Relaxed point defects in ScInTe3 (R3m)

Each is one defect in a periodic cell, named by the atoms that it adds and removes. Nearby atoms may have rearranged, and its site needn't be the most stable one. Unless it was free, the lattice is the bulk crystal's, which may come from another functional.

Te in place of one Sc atom (In10Sc9Te31, charge -3), relaxed in r2SCAN+rVV10:
50
Lattice="10.7118 -3.7107 0 -4.2847 2.4738 -10.3728 0 14.8427 0" pbc="T T T"
Te 0.083 9.817 -10.354
Te -1.534 4.492 -10.284
Te 6.364 6.237 -10.338
Sc -0.143 7.115 -9.066
Sc 4.461 -0.084 -8.997
Sc 6.541 11.089 -8.953
Sc 2.06 3.62 -8.913
Sc -2.09 11.051 -8.892
Sc 2.242 11.085 -8.912
Sc 0.09 14.697 -8.865
Sc 4.265 7.402 -8.821
Sc 6.197 3.72 -8.711
Te 6.841 1.098 -7.612
Te -2.002 16.196 -7.496
Te 2.028 8.62 -7.336
Te 4.403 12.361 -7.266
Te 2.28 1.17 -7.215
Te -0.001 4.861 -7.211
Te -2.144 8.59 -7.246
Te 6.47 8.638 -7.242
Te 0.072 12.285 -7.195
Te 4.142 4.965 -7.094
In 6.172 1.393 -4.925
In 8.472 -2.449 -4.781
In 2.097 8.739 -4.613
In 2.038 1.284 -4.455
In 8.511 4.944 -4.499
In 0.016 5.026 -4.5
In 6.346 8.69 -4.499
In 4.212 12.459 -4.508
In -0.116 12.408 -4.446
In 4.213 4.877 -4.325
Te 6.432 -1.122 -3.365
Te 8.424 2.427 -3.302
Te -0.151 2.496 -3.204
Te -0.043 9.904 -3.157
Te 4.209 9.958 -3.179
Te 8.457 9.988 -3.179
Te 6.39 6.213 -3.125
Te 2.135 6.365 -3.146
Te 2.053 13.628 -3.106
Te 4.222 2.383 -2.981
Te 1.723 4.553 -0.303
Te 4.638 -0.424 -0.212
Te 10.558 10.836 -0.213
Te 8.552 -0.046 -0.021
Te 6.507 3.633 -0.027
Te 8.61 7.298 -0.032
Te 2.224 10.981 -0.046
Te 6.504 11.011 -0.046

Te in place of one In atom (In9Sc10Te31, charge +1), relaxed in r2SCAN+rVV10:
50
Lattice="10.7118 -3.7107 0 -4.2847 2.4738 -10.3728 0 14.8427 0" pbc="T T T"
Sc 2.213 3.659 -9.054
Sc 0.014 14.79 -9.05
Sc 4.346 -0.04 -9.03
Sc 6.524 3.713 -8.966
Sc 0.06 7.396 -8.961
Sc 4.347 7.388 -8.986
Sc -2.086 11.109 -8.987
Sc 2.195 11.092 -8.987
Sc 6.452 11.104 -8.953
Sc -2.082 3.683 -8.928
Te 2.138 1.208 -7.47
Te 6.454 1.263 -7.3
Te 0.093 4.914 -7.306
Te 4.325 4.909 -7.329
Te 2.219 8.647 -7.323
Te 6.485 8.647 -7.322
Te -2.06 8.68 -7.311
Te 0.068 12.385 -7.327
Te 4.313 12.403 -7.306
Te -2.07 16.067 -7.297
In -0.071 4.961 -4.551
In 4.19 5.003 -4.565
In 8.474 4.978 -4.563
In 2.042 8.687 -4.574
In 6.344 8.705 -4.574
In -0.114 12.407 -4.569
In 8.497 -2.443 -4.542
Te 2.13 1.263 -4.526
In 6.32 1.305 -4.54
In 4.188 12.408 -4.549
Te 6.352 -1.187 -3.216
Te 8.508 2.506 -3.214
Te 2.062 6.227 -3.198
Te 6.348 6.235 -3.224
Te -0.086 9.931 -3.224
Te 4.201 9.923 -3.229
Te 8.484 9.932 -3.19
Te -0.11 2.523 -3.016
Te 4.317 2.625 -2.977
Te 2.043 13.521 -3.02
Te 8.714 -0.034 -0.176
Te 2.146 11.104 -0.163
Te 4.305 -0.045 -0.124
Te 2.211 3.645 -0.076
Te 6.457 3.647 -0.147
Te 0.058 7.381 -0.116
Te 4.331 7.361 -0.109
Te 8.62 7.36 -0.109
Te 6.479 11.058 -0.14
Te 0.066 14.781 -0.09

Sc in place of one Te atom (In10Sc11Te29, charge +1), relaxed in r2SCAN+rVV10:
50
Lattice="10.7118 -3.7107 0 -4.2847 2.4738 -10.3728 0 14.8427 0" pbc="T T T"
Sc 6.474 10.973 -9.129
Sc -1.909 3.751 -9.047
Sc 4.417 7.309 -9.027
Sc 0.156 7.363 -9.029
Sc -1.982 11.049 -9.025
Sc 2.266 10.979 -9.014
Sc 0.155 14.679 -9.045
Sc 2.223 3.569 -8.943
Sc 6.654 3.661 -8.92
Sc 4.395 -0.128 -8.632
Te -2.035 16.029 -7.62
Te 4.411 4.858 -7.352
Te 6.576 8.616 -7.391
Te 0.144 12.27 -7.372
Te 0.16 4.935 -7.308
Te -1.956 8.624 -7.309
Te 2.301 8.582 -7.34
Te 4.458 12.139 -7.338
Te 2.177 1.103 -7.225
Te 6.647 1.165 -7.244
In 8.563 -2.47 -4.932
In 6.131 8.728 -4.652
In 4.161 4.807 -4.591
In 8.565 5.128 -4.554
In 2.039 8.758 -4.578
In 2.324 0.168 -4.527
In 6.475 1.409 -4.475
In -0.057 4.944 -4.522
In 0.342 12.836 -4.547
In 4.15 12.767 -4.55
Te 0.137 2.245 -3.543
Te 8.476 9.93 -3.486
Te 6.635 -1.189 -3.301
Te 4.098 2.269 -3.319
Te 2.119 6.231 -3.259
Te 6.291 6.219 -3.309
Te 4.149 10.149 -3.269
Te -0.012 10.181 -3.312
Te 8.612 2.619 -3.144
Sc 8.752 -2.51 -1.654
Te 4.436 -0.148 -0.184
Te 2.269 3.667 -0.178
Te 4.418 7.325 -0.183
Te 8.629 7.268 -0.235
Te 2.259 11.003 -0.213
Te 6.68 11.043 -0.154
Te 0.111 -0.009 -0.145
Te 6.542 3.519 -0.129
Te 0.132 7.279 -0.13
Te 8.742 -0.172 -0.02

Sc in place of one Te atom (In10Sc11Te29, charge +3), relaxed in r2SCAN+rVV10:
50
Lattice="10.7118 -3.7107 0 -4.2847 2.4738 -10.3728 0 14.8427 0" pbc="T T T"
Sc -2.176 3.697 -8.966
Sc 0.115 7.381 -9.017
Sc 4.398 7.376 -9.021
Sc 6.551 11.011 -9.026
Sc -2.046 11.105 -9.003
Sc 4.455 0.009 -8.902
Sc 2.214 3.823 -8.857
Sc 6.679 3.774 -8.949
Sc 2.227 10.977 -8.95
Sc -0.048 14.832 -8.828
Te 4.447 12.392 -7.402
Te 2.219 1.252 -7.34
Te 6.527 1.279 -7.294
Te 0.015 4.946 -7.32
Te 4.443 4.929 -7.33
Te 2.259 8.609 -7.292
Te 6.518 8.621 -7.338
Te -1.97 8.688 -7.311
Te 0.116 12.365 -7.3
Te -2.142 16.095 -7.273
In 3.575 12.201 -4.843
In 2.034 1.3 -4.595
In 4.284 4.87 -4.552
In 8.42 4.994 -4.565
In 6.286 8.733 -4.599
In 8.138 -1.927 -4.539
In 6.539 0.792 -4.511
In -0.021 5.023 -4.543
In 1.962 8.661 -4.528
In -0.274 12.545 -4.545
Te 4.345 2.289 -3.314
Te -0.117 2.526 -3.263
Te 8.482 2.484 -3.27
Te 8.31 10.257 -3.331
Te 2.152 6.175 -3.205
Te 6.337 6.276 -3.203
Te -0.156 10.017 -3.238
Te 4.162 10.001 -3.249
Te 1.961 13.702 -3.166
Sc 6.51 -1.292 -1.37
Te 4.397 -0.027 -0.18
Te 8.63 -0.034 -0.187
Te 2.234 3.627 -0.152
Te 0.111 7.355 -0.168
Te 6.524 3.644 -0.145
Te 4.393 7.387 -0.138
Te 8.628 7.37 -0.142
Te 2.27 11.09 -0.133
Te 6.482 11.126 -0.119
Te 0.032 14.742 -0.134

Sc in place of one Te atom (In10Sc11Te29, charge +5), relaxed in r2SCAN+rVV10:
50
Lattice="10.7118 -3.7107 0 -4.2847 2.4738 -10.3728 0 14.8427 0" pbc="T T T"
Te 4.449 2.298 -10.367
Sc 4.372 7.275 -8.968
Sc 0.152 7.443 -8.981
Sc -2.017 10.996 -8.984
Sc 0.001 14.774 -9.033
Sc 2.24 3.723 -8.909
Sc 6.682 3.732 -8.891
Sc 6.45 10.628 -8.867
Sc 2.238 10.942 -8.932
Sc -1.654 3.942 -8.797
Sc 4.086 0.155 -8.431
Te -2.224 16.132 -7.723
Te 0.1 12.34 -7.365
Te 4.429 12.306 -7.387
Te 6.594 1.191 -7.331
Te 4.437 4.859 -7.284
Te 2.309 8.615 -7.256
Te 0.306 5.101 -7.157
Te 6.554 8.402 -7.208
Te -1.95 8.621 -7.249
Te 1.912 1.331 -7.149
In 8.477 -2.441 -5.018
In 6.398 1.514 -4.588
In 4.175 12.199 -4.638
In 0.072 12.339 -4.622
In 4.193 4.997 -4.526
In 8.509 5.005 -4.494
In 2.018 8.642 -4.496
In 6.294 8.587 -4.462
In 2.223 1.158 -4.408
In -0.077 5.086 -4.397
Te 6.371 -1.17 -3.514
Te -0.144 2.4 -3.394
Te 8.572 10.024 -3.438
Te -0.067 9.961 -3.155
Te 2.171 13.522 -3.173
Te 4.25 2.532 -3.114
Te 8.5 2.544 -3.068
Te 2.114 6.211 -3.084
Te 6.368 6.16 -3.122
Te 4.227 9.875 -3.141
Sc 8.283 -2.292 -1.738
Te 4.417 7.364 -0.151
Te 4.408 -0.04 -0.102
Te 2.256 3.63 -0.132
Te 6.523 3.585 -0.113
Te 0.096 7.294 -0.121
Te 8.639 7.28 -0.143
Te 2.2 10.992 -0.137
Te 6.685 11.076 -0.02

Sc in place of one Te atom (In10Sc11Te29, charge -1), loosely relaxed in r2SCAN+rVV10:
50
Lattice="10.7118 -3.7107 0 -4.2847 2.4738 -10.3728 0 14.8427 0" pbc="T T T"
Sc 6.438 10.966 -9.18
Sc 4.417 7.313 -9.054
Sc 0.184 7.359 -9.06
Sc -1.936 11.109 -9.084
Sc 6.644 3.693 -8.976
Sc -1.969 3.765 -9.023
Sc 2.277 11.043 -9.037
Sc 0.212 14.733 -9.005
Sc 2.224 3.495 -8.897
Sc 4.256 -0.035 -8.666
Te -2.074 16.012 -7.663
Te 4.417 4.869 -7.38
Te -1.953 8.642 -7.38
Te 2.307 8.612 -7.377
Te 6.577 8.617 -7.429
Te 4.479 12.231 -7.422
Te 0.145 12.295 -7.412
Te 6.594 1.203 -7.307
Te 0.138 4.931 -7.328
Te 2.161 1.136 -7.173
In 8.621 -2.496 -4.981
In 6.235 8.817 -4.671
In 4.252 4.853 -4.617
In 8.57 5.059 -4.618
In 2.076 8.722 -4.6
In 3.754 12.829 -4.623
In 6.41 1.325 -4.513
In -0.06 4.901 -4.537
In 0.642 12.727 -4.487
Te 0.152 2.246 -3.608
Te 8.613 9.914 -3.551
Te 6.559 -1.308 -3.472
Te 4.176 2.401 -3.355
Te 6.366 6.282 -3.386
Te 2.139 6.192 -3.331
Te -0.031 10.018 -3.336
Te 4.176 10.09 -3.338
Te 8.579 2.563 -3.231
In 2.271 -0.109 -2.629
Sc 8.697 -2.437 -1.755
Te 8.621 7.249 -0.277
Te 2.284 11.072 -0.26
Te 4.412 -0.098 -0.179
Te 0.059 -0.002 -0.172
Te 2.271 3.65 -0.207
Te 0.149 7.314 -0.164
Te 4.441 7.313 -0.216
Te 6.641 11.081 -0.229
Te 8.727 -0.125 -0.1
Te 6.561 3.491 -0.108

Sc in place of one Te atom (In10Sc11Te29, charge -3), loosely relaxed in r2SCAN+rVV10:
50
Lattice="10.7118 -3.7107 0 -4.2847 2.4738 -10.3728 0 14.8427 0" pbc="T T T"
Sc 6.509 11 -9.212
Sc -1.986 3.712 -9.05
Sc 0.202 7.333 -8.99
Sc 4.454 7.279 -9.005
Sc -1.896 11.049 -9.043
Sc 2.317 11.012 -9.025
Sc 6.632 3.591 -8.934
Sc 0.28 14.687 -8.926
Sc 4.386 -0.111 -8.796
Sc 2.253 3.421 -8.809
Te -2.04 16.011 -7.618
Te 6.62 8.623 -7.435
Te 0.188 12.218 -7.367
Te 4.548 12.162 -7.449
Te 6.6 1.11 -7.304
Te 4.446 4.821 -7.337
Te 0.145 4.909 -7.31
Te -1.953 8.611 -7.324
Te 2.335 8.586 -7.338
Te 2.266 1.032 -7.069
In 8.391 -2.369 -4.907
In 6.225 8.896 -4.696
In 3.739 12.732 -4.695
In 4.245 4.91 -4.571
In 8.539 5.12 -4.575
In 2.076 8.752 -4.551
In 6.399 1.322 -4.473
In -0.153 5.063 -4.547
In 0.653 12.698 -4.449
In 2.279 0.332 -3.649
Te -0.001 2.445 -3.6
Te 8.6 9.941 -3.588
Te 6.355 6.387 -3.367
Te 2.1 6.22 -3.29
Te -0.044 10.018 -3.261
Te 4.185 10.098 -3.261
Te 6.366 -1.253 -3.229
Te 4.27 2.544 -3.147
Te 8.536 2.669 -3.144
Sc 8.651 -2.462 -1.733
Te 0.12 -0.017 -0.274
Te 2.304 3.656 -0.159
Te 8.658 7.205 -0.247
Te 4.464 7.259 -0.188
Te 2.351 11.017 -0.2
Te 6.625 11.013 -0.203
Te 4.46 -0.168 -0.116
Te 8.719 -0.121 -0.064
Te 0.183 7.266 -0.094
Te 6.575 3.465 -0.02

Sc in place of one Te atom (In10Sc11Te29, charge +2, atomic moments summing to 0.6 μB), relaxed in r2SCAN+rVV10:
50
Lattice="10.7118 -3.7107 0 -4.2847 2.4738 -10.3728 0 14.8427 0" pbc="T T T"
Sc -1.914 3.763 -9.052
Sc 6.479 10.984 -9.115
Sc 0.154 14.719 -9.066
Sc 2.223 3.59 -8.957
Sc 4.41 7.322 -9.024
Sc 0.157 7.364 -9.031
Sc -2.005 11.023 -9.023
Sc 2.279 10.979 -8.993
Sc 6.65 3.657 -8.926
Sc 4.387 -0.108 -8.637
Te -2.034 16.047 -7.626
Te 4.414 4.864 -7.361
Te 6.581 8.623 -7.386
Te 0.148 12.306 -7.391
Te 6.641 1.173 -7.259
Te 0.165 4.934 -7.316
Te -1.957 8.616 -7.305
Te 2.301 8.585 -7.327
Te 4.437 12.176 -7.292
Te 2.167 1.131 -7.241
In 8.527 -2.47 -4.943
In 6.169 8.706 -4.65
In 4.17 4.819 -4.605
In 2.067 8.712 -4.563
In 0.341 12.73 -4.607
In 2.307 0.275 -4.528
In 6.485 1.417 -4.498
In -0.037 4.958 -4.538
In 8.571 5.12 -4.549
In 4.09 12.676 -4.521
Te 0.11 2.232 -3.543
Te 8.545 9.926 -3.49
Te 6.561 -1.197 -3.33
Te 4.114 2.276 -3.308
Te 6.304 6.21 -3.292
Te 0.025 10.157 -3.293
Te 2.131 6.203 -3.228
Te 4.176 10.113 -3.225
Te 8.621 2.6 -3.143
Sc 8.737 -2.519 -1.645
Te 4.431 -0.132 -0.199
Te 2.272 3.673 -0.185
Te 4.424 7.339 -0.166
Te 8.638 7.288 -0.221
Te 2.261 10.993 -0.195
Te 0.094 -0.009 -0.135
Te 6.545 3.529 -0.145
Te 0.123 7.283 -0.136
Te 6.679 11.035 -0.15
Te 8.736 -0.169 -0.048

Sc in place of one Te atom (In10Sc11Te29, charge +4, atomic moments summing to 0.6 μB), loosely relaxed in r2SCAN+rVV10:
50
Lattice="10.7118 -3.7107 0 -4.2847 2.4738 -10.3728 0 14.8427 0" pbc="T T T"
Sc 4.37 7.288 -8.965
Sc 0.144 7.431 -8.971
Sc -2.021 11.018 -8.989
Sc 0.012 14.791 -9.038
Sc 2.23 3.712 -8.921
Sc 6.649 3.706 -8.91
Sc 2.233 10.977 -8.933
Sc -1.69 3.92 -8.803
Sc 6.438 10.677 -8.831
Sc 4.136 0.083 -8.652
Te -2.198 16.12 -7.662
Te 6.585 1.174 -7.353
Te 4.408 12.298 -7.352
Te 4.426 4.869 -7.281
Te -1.973 8.63 -7.262
Te 2.294 8.616 -7.257
Te 0.095 12.358 -7.35
Te 1.986 1.293 -7.222
Te 0.268 5.073 -7.155
Te 6.555 8.427 -7.193
In 8.465 -2.429 -4.946
In 6.396 1.414 -4.598
In 0.074 12.342 -4.612
In 4.224 12.269 -4.591
In 2.239 1.16 -4.489
In 4.204 4.99 -4.529
In 8.511 4.999 -4.508
In 2.031 8.647 -4.504
In -0.073 5.08 -4.396
In 6.281 8.607 -4.443
Te 6.426 -1.2 -3.387
Te -0.094 2.4 -3.396
Te 8.58 9.993 -3.417
Te -0.062 9.952 -3.161
Te 2.162 13.555 -3.171
Te 4.264 2.514 -3.146
Te 8.478 2.534 -3.097
Te 2.124 6.211 -3.092
Te 6.374 6.164 -3.12
Te 4.204 9.904 -3.137
Sc 8.476 -2.4 -1.568
Te 4.387 -0.034 -0.123
Te 2.252 3.624 -0.142
Te 6.515 3.615 -0.107
Te 0.099 7.312 -0.114
Te 8.644 7.305 -0.13
Te 4.405 7.352 -0.146
Te 2.168 11.025 -0.122
Te 6.527 11.04 -0.074
Te 8.674 -0.046 -0.039

Sc in place of one Te atom (In10Sc11Te29, charge -2, atomic moments summing to 0.7 μB), loosely relaxed in r2SCAN+rVV10:
50
Lattice="10.7118 -3.7107 0 -4.2847 2.4738 -10.3728 0 14.8427 0" pbc="T T T"
Sc 6.449 10.988 -9.143
Sc -1.931 11.122 -9.068
Sc 6.632 3.663 -8.964
Sc -1.966 3.754 -9.002
Sc 4.421 7.319 -9.033
Sc 0.183 7.361 -9.03
Sc 2.285 11.072 -9.018
Sc 0.243 14.742 -8.981
Sc 2.255 3.49 -8.884
Sc 4.271 -0.014 -8.809
Te -2.056 16.013 -7.611
Te 4.431 4.875 -7.359
Te 2.305 8.622 -7.355
Te 6.575 8.622 -7.405
Te -1.962 8.655 -7.365
Te 0.15 12.299 -7.384
Te 4.487 12.282 -7.43
Te 6.574 1.18 -7.307
Te 0.153 4.928 -7.313
Te 2.2 1.136 -7.186
In 8.623 -2.481 -4.917
In 3.754 12.867 -4.651
In 4.247 4.838 -4.593
In 8.562 5.058 -4.605
In 2.085 8.724 -4.577
In 6.232 8.833 -4.645
In 6.419 1.305 -4.514
In -0.054 4.898 -4.518
In 0.648 12.71 -4.46
Te 0.178 2.253 -3.59
Te 8.618 9.894 -3.538
Te 6.541 -1.303 -3.427
Te 6.36 6.289 -3.369
Te 4.178 2.381 -3.347
Te 2.143 6.197 -3.301
Te -0.034 10.004 -3.311
Te 4.169 10.119 -3.325
Te 8.58 2.567 -3.217
In 2.302 -0.144 -2.607
Sc 8.701 -2.447 -1.702
Te 4.431 -0.095 -0.164
Te 2.283 3.647 -0.182
Te 4.44 7.311 -0.19
Te 8.63 7.261 -0.243
Te 6.587 11.04 -0.248
Te 2.286 11.093 -0.233
Te 0.108 14.818 -0.176
Te 8.739 -0.048 -0.128
Te 6.558 3.517 -0.086
Te 0.161 7.323 -0.131

In in place of one Te atom (In11Sc10Te29, charge +1), relaxed in r2SCAN+rVV10:
50
Lattice="10.7118 -3.7107 0 -4.2847 2.4738 -10.3728 0 14.8427 0" pbc="T T T"
Sc 6.526 3.71 -9.062
Sc -2.237 3.718 -9.048
Sc 2.181 3.736 -8.956
Sc 0.067 7.367 -9.005
Sc 4.352 7.399 -8.997
Sc -2.099 11.11 -8.984
Sc 4.333 -0.036 -8.946
Sc 2.186 11.032 -8.858
Sc 6.46 11.121 -8.947
Sc -0.034 14.826 -8.883
Te 6.451 1.286 -7.405
Te 4.381 4.923 -7.363
Te -2.096 8.64 -7.372
Te -2.121 16.137 -7.358
Te 2.178 1.252 -7.334
Te -0.004 4.932 -7.346
Te 2.193 8.605 -7.27
Te 6.475 8.66 -7.32
Te 0.035 12.372 -7.271
Te 4.398 12.423 -7.156
In 6.748 0.719 -4.651
In 8.273 -1.837 -4.643
In 2.106 1.277 -4.576
In 4.353 4.819 -4.58
In 0.026 5.037 -4.581
In 8.473 4.978 -4.622
In 6.315 8.748 -4.569
In 2.029 8.706 -4.516
In -0.199 12.553 -4.521
In 4.201 12.451 -4.348
Te 4.496 2.21 -3.407
Te 8.346 10.326 -3.385
Te 8.547 2.509 -3.294
Te -0.023 2.559 -3.26
Te 2.215 6.171 -3.257
Te 6.396 6.249 -3.233
Te -0.141 10.007 -3.246
Te 4.183 9.905 -3.14
Te 1.992 13.698 -3.133
In 6.072 -1.509 -1.911
Te 8.435 -0.156 -0.287
Te 2.21 3.682 -0.196
Te 0.056 7.387 -0.168
Te -0.041 14.766 -0.156
Te 4.305 -0.03 -0.088
Te 6.498 3.664 -0.134
Te 4.37 7.388 -0.071
Te 8.578 7.426 -0.07
Te 2.169 11.102 -0.092
Te 6.425 11.046 -0.035

In in place of one Te atom (In11Sc10Te29, charge +3), relaxed in r2SCAN+rVV10:
50
Lattice="10.7118 -3.7107 0 -4.2847 2.4738 -10.3728 0 14.8427 0" pbc="T T T"
Sc 2.206 3.71 -8.959
Sc 4.327 7.336 -9.005
Sc -2.066 11.042 -9.014
Sc 2.199 11.094 -9.004
Sc -0.015 14.765 -9.034
Sc 6.487 3.719 -8.937
Sc 0.127 7.462 -8.948
Sc 6.443 10.745 -8.815
Sc 4.032 0.082 -8.702
Sc -1.799 3.873 -8.706
Te -2.194 16.097 -7.461
Te 0.049 12.347 -7.365
Te 4.383 12.339 -7.374
Te 6.464 1.198 -7.336
Te 4.342 4.922 -7.302
Te -2.055 8.627 -7.313
Te 2.248 8.677 -7.313
Te 1.975 1.311 -7.245
Te 0.237 5.074 -7.177
Te 6.5 8.446 -7.226
In 8.351 12.325 -4.703
In 6.36 1.243 -4.564
In 8.488 4.962 -4.555
In 2.045 8.674 -4.557
In -0.08 12.336 -4.624
In 4.265 12.344 -4.597
In 2.173 1.173 -4.503
In 4.198 4.968 -4.544
In 6.35 8.623 -4.459
In -0.057 5.08 -4.411
Te -0.114 2.411 -3.419
Te 8.552 9.934 -3.257
Te 2.089 13.536 -3.259
Te 6.357 -1.225 -3.218
Te 4.242 2.49 -3.194
Te 8.458 2.502 -3.162
Te 6.362 6.152 -3.167
Te -0.082 9.909 -3.211
Te 4.214 9.91 -3.216
Te 2.125 6.234 -3.131
In 0.054 1.352 -0.567
Te 4.36 7.345 -0.156
Te 8.622 -0.119 -0.108
Te 4.262 -0.011 -0.071
Te 2.171 3.608 -0.123
Te 6.461 3.622 -0.124
Te 0.044 7.323 -0.136
Te 8.644 7.349 -0.129
Te 2.128 11.059 -0.134
Te 6.531 11.116 -0.106

In in place of one Te atom (In11Sc10Te29, charge -1), relaxed in r2SCAN+rVV10:
50
Lattice="10.7118 -3.7107 0 -4.2847 2.4738 -10.3728 0 14.8427 0" pbc="T T T"
Te -0.055 2.441 -10.367
Sc 6.498 3.699 -8.957
Sc -2.304 3.795 -8.989
Sc 0.046 7.389 -9.002
Sc 4.348 7.42 -8.994
Sc -2.11 11.132 -8.982
Sc 2.207 11.105 -8.993
Sc 6.413 11.209 -9.02
Sc 4.343 -0.059 -8.929
Sc 2.154 3.71 -8.885
Sc -0.045 14.786 -8.906
Te -2.138 16.179 -7.41
Te 2.149 1.216 -7.3
Te 6.415 1.283 -7.265
Te -0.026 4.972 -7.317
Te 4.344 4.969 -7.304
Te -2.087 8.674 -7.324
Te 2.184 8.663 -7.334
Te 6.465 8.717 -7.336
Te 0.04 12.34 -7.304
Te 4.279 12.346 -7.308
In 7.792 -2.056 -4.73
In 8.52 4.98 -4.577
In 2.061 8.67 -4.573
In 6.336 8.679 -4.566
In 2.044 1.221 -4.532
In 4.312 4.828 -4.538
In -0.038 4.938 -4.548
In -0.048 12.521 -4.536
In 6.757 0.749 -4.421
In 4.8 12.362 -4.434
Te 4.391 2.273 -3.361
Te -0.242 2.418 -3.388
Te 8.435 10.178 -3.421
Te 2.29 13.533 -3.352
Te 2.152 6.147 -3.272
Te -0.066 9.99 -3.253
Te 8.619 2.57 -3.19
Te 6.399 6.195 -3.219
Te 4.188 9.835 -3.195
In 6.207 -1.054 -1.898
Te 2.168 3.728 -0.161
Te 8.587 7.381 -0.163
Te -0.026 14.858 -0.213
Te 8.559 -0.048 -0.099
Te 6.477 3.635 -0.098
Te 0.052 7.377 -0.103
Te 4.331 7.384 -0.101
Te 2.151 11.09 -0.119
Te 6.419 11.171 -0.134

In in place of one Te atom (In11Sc10Te29, charge -3), relaxed in r2SCAN+rVV10:
50
Lattice="10.7118 -3.7107 0 -4.2847 2.4738 -10.3728 0 14.8427 0" pbc="T T T"
Sc -2.222 3.712 -8.972
Sc 6.536 3.654 -8.954
Sc 0.051 7.389 -8.998
Sc 4.362 7.405 -8.987
Sc -2.099 11.127 -8.999
Sc 2.248 11.102 -8.98
Sc 6.465 11.204 -8.992
Sc 4.381 -0.08 -8.935
Sc 2.186 3.682 -8.914
Sc -0.036 14.832 -8.913
Te 2.195 1.21 -7.302
Te 6.457 1.257 -7.311
Te 0.02 4.953 -7.325
Te 4.359 4.961 -7.315
Te 2.192 8.646 -7.332
Te -2.071 8.684 -7.314
Te 6.489 8.704 -7.332
Te 0.051 12.343 -7.33
Te 4.312 12.335 -7.32
Te -2.094 16.128 -7.339
In -0.145 4.934 -4.554
In 4.179 4.932 -4.558
In 8.469 4.954 -4.558
In 2.075 8.728 -4.574
In 6.316 8.758 -4.559
In -0.11 12.488 -4.57
In 7.898 -2.18 -4.496
In 2.091 1.27 -4.518
In 6.353 0.61 -4.437
In 4.775 12.746 -4.425
Te -0.129 2.443 -3.359
Te 4.301 2.484 -3.311
Te 8.445 2.499 -3.303
Te 2.036 6.225 -3.286
Te 6.329 6.237 -3.276
Te 8.472 9.949 -3.266
Te -0.086 9.959 -3.284
Te 4.173 9.999 -3.303
Te 2.112 13.588 -3.347
In 6.428 -1.179 -2.044
Te 0.021 14.835 -0.199
Te 4.319 -0.056 -0.083
Te 8.612 -0.036 -0.08
Te 6.487 3.642 -0.096
Te 2.204 3.693 -0.131
Te 0.051 7.36 -0.105
Te 4.341 7.381 -0.105
Te 8.624 7.354 -0.134
Te 2.17 11.087 -0.129
Te 6.439 11.11 -0.098

In in place of one Te atom (In11Sc10Te29, charge -2, atomic moments summing to 0.6 μB), relaxed in r2SCAN+rVV10:
50
Lattice="10.7118 -3.7107 0 -4.2847 2.4738 -10.3728 0 14.8427 0" pbc="T T T"
Sc 6.502 3.682 -8.953
Sc -2.276 3.754 -8.985
Sc 0.038 7.395 -8.997
Sc 4.347 7.419 -8.988
Sc -2.113 11.137 -8.987
Sc 2.214 11.111 -8.986
Sc 6.427 11.214 -9.01
Sc 4.351 -0.061 -8.939
Sc 2.159 3.703 -8.897
Sc -0.053 14.817 -8.908
Te -2.134 16.154 -7.371
Te 2.162 1.216 -7.305
Te 6.422 1.272 -7.296
Te -0.018 4.965 -7.322
Te 4.337 4.971 -7.304
Te -2.092 8.684 -7.318
Te 2.178 8.66 -7.333
Te 6.467 8.716 -7.333
Te 0.036 12.349 -7.314
Te 4.282 12.353 -7.324
In 7.869 -2.117 -4.602
In -0.074 4.929 -4.553
In 8.51 4.96 -4.567
In 2.081 8.689 -4.574
In 6.341 8.705 -4.562
In 2.091 1.238 -4.529
In 4.26 4.87 -4.541
In -0.062 12.499 -4.548
In 6.589 0.666 -4.433
In 4.813 12.532 -4.438
Te -0.165 2.42 -3.379
Te 2.222 13.555 -3.352
Te 4.357 2.371 -3.329
Te 2.106 6.179 -3.276
Te 4.194 9.906 -3.251
Te -0.065 9.967 -3.27
Te 8.47 10.057 -3.342
Te 8.55 2.529 -3.247
Te 6.378 6.207 -3.243
In 6.315 -1.123 -1.969
Te -0.011 14.85 -0.216
Te 8.574 -0.03 -0.093
Te 6.474 3.645 -0.093
Te 2.177 3.713 -0.142
Te 0.046 7.374 -0.099
Te 4.328 7.387 -0.102
Te 8.595 7.374 -0.15
Te 2.152 11.094 -0.123
Te 6.417 11.144 -0.117
Te 4.271 -0.038 -0.044

In in place of one Sc atom (In11Sc9Te30, charge -2), relaxed in r2SCAN+rVV10:
50
Lattice="10.7118 -3.7107 0 -4.2847 2.4738 -10.3728 0 14.8427 0" pbc="T T T"
In -2.074 3.704 -9.194
Sc 4.333 -0.033 -8.955
Sc 2.249 3.65 -8.965
Sc 4.318 7.364 -8.957
Sc 0.101 7.462 -8.961
Sc 6.46 11.034 -8.983
Sc -2.091 11.098 -8.967
Sc 0.074 14.781 -8.966
Sc 6.479 3.706 -8.932
Sc 2.223 11.129 -8.944
Te -2.094 16.008 -7.398
Te 2.182 1.212 -7.284
Te 6.49 1.244 -7.295
Te 4.361 4.939 -7.266
Te 0.16 5.022 -7.349
Te 6.46 8.606 -7.302
Te -2.059 8.675 -7.285
Te 2.249 8.72 -7.285
Te 0.065 12.341 -7.276
Te 4.381 12.388 -7.295
In 8.465 -2.45 -4.671
In 6.255 1.298 -4.573
In -0.119 4.988 -4.63
In 6.317 8.712 -4.553
In 2.054 1.29 -4.52
In 4.163 4.976 -4.51
In 8.459 5 -4.54
In 2.03 8.69 -4.538
In -0.098 12.426 -4.527
In 4.162 12.421 -4.543
Te 6.374 -1.21 -3.244
Te -0.129 2.522 -3.237
Te 8.464 2.5 -3.231
Te 2.018 6.225 -3.183
Te 6.321 6.236 -3.18
Te -0.096 9.947 -3.177
Te 4.181 9.941 -3.184
Te 8.465 9.95 -3.204
Te 4.177 2.527 -3.102
Te 2.044 13.656 -3.144
Te 4.506 -0.153 -0.159
Te 8.681 -0.06 -0.096
Te 6.477 3.626 -0.104
Te 2.221 3.912 -0.114
Te 8.563 7.311 -0.104
Te 0.037 7.405 -0.088
Te 4.368 7.445 -0.096
Te 10.589 10.935 -0.145
Te 2.192 11.05 -0.111
Te 6.476 11.073 -0.1
